Computed properties of Ni4Al3In5 (P-43m)

Ni4Al3In5 was derived from PdIn2 (Fm-3m; itself a constructed crystal) by replacing Pd by Ni, then replacing 37.5% of the In by Al in an ordered pattern.

We optimised the atoms and lattice with plane-wave r2SCAN in our DFT code, keeping the symmetry. For comparison we relaxed it with the hybrid HSE06 (our DFT code), PBEsol (our DFT code) and the machine-learned potential MACE-MPA-0.

Computing times, on virtual CPUs of a shared AMD EPYC server
Method | k-points | One run
r2SCAN (our DFT code) | 5×5×5 | 45 s on 1 CPU
PBEsol (our DFT code) | 5×5×5 | 30 s on 1 CPU
MS2 (VASP) | 5×5×5 | not given
MS1 (VASP) | 5×5×5 | not given
HSE06 (our DFT code) | 5×5×5 | 3.1 min on 6 CPUs
HISS (our DFT code) | 5×5×5 | 2.3 min on 6 CPUs
MACE-MPA-0 | n/a | 1.1 s on 1 CPU
One run is the wall time to compute the 12-atom cell from scratch, at fixed geometry with those k-points, plus any analysis of its bands, orbitals and charges, which differs between methods.

The properties listed below are for a state with no moment on Ni. HSE06 tends to make a metal's bands too wide and its moments too large, so a GGA is often nearer to measurement. The density of states is a broadened average over interpolated bands, and can be 20% or more from the value at the Fermi level itself.

The crystal is cubic (P-43m). Its primitive cell in POSCAR format:
Ni4Al3In5
1.0
0 0 5.9806
-4.2289 4.2289 0
-4.2289 -4.2289 0
Ni In Al
4 5 3
Direct
0.9939 0.9939 0.9939
0.9939 0.5061 0.5061
0.5061 0.9939 0.5061
0.5061 0.5061 0.9939
0.25 0.25 0.25
0.75 0.75 0.75
0.75 0.25 0.25
0.25 0.75 0.25
0.25 0.25 0.75
0.25 0.75 0.75
0.75 0.25 0.75
0.75 0.75 0.25

Method | Formation energy (eV/atom) | Volume per atom (Å³) | Bulk modulus (GPa) | Density of states within 0.4 eV of E_F (states/eV per atom)
r2SCAN | −0.229 | 17.83 | n/a | 0.39
HSE06 | −0.249 | 17.85 | 100 | 0.32
PBEsol | −0.212 | 17.60 | 104 | 0.41
MACE-MPA-0 | −0.189 | 18.38 | 80 | n/a

It has no band gap in r2SCAN, and the states at the Fermi level are mainly In p and Ni d. It has none in HSE06 or HISS either. With 7×7×7 k-points in place of 5×5×5, r2SCAN gives a density of states within 0.4 eV of E_F of 0.44 states/eV per atom.

At 0 K, r2SCAN finds no imaginary vibration at the zone centre. Its r2SCAN energy of mixing from NiIn2 and NiAl2 in the Fm-3m structure is +61 meV/atom.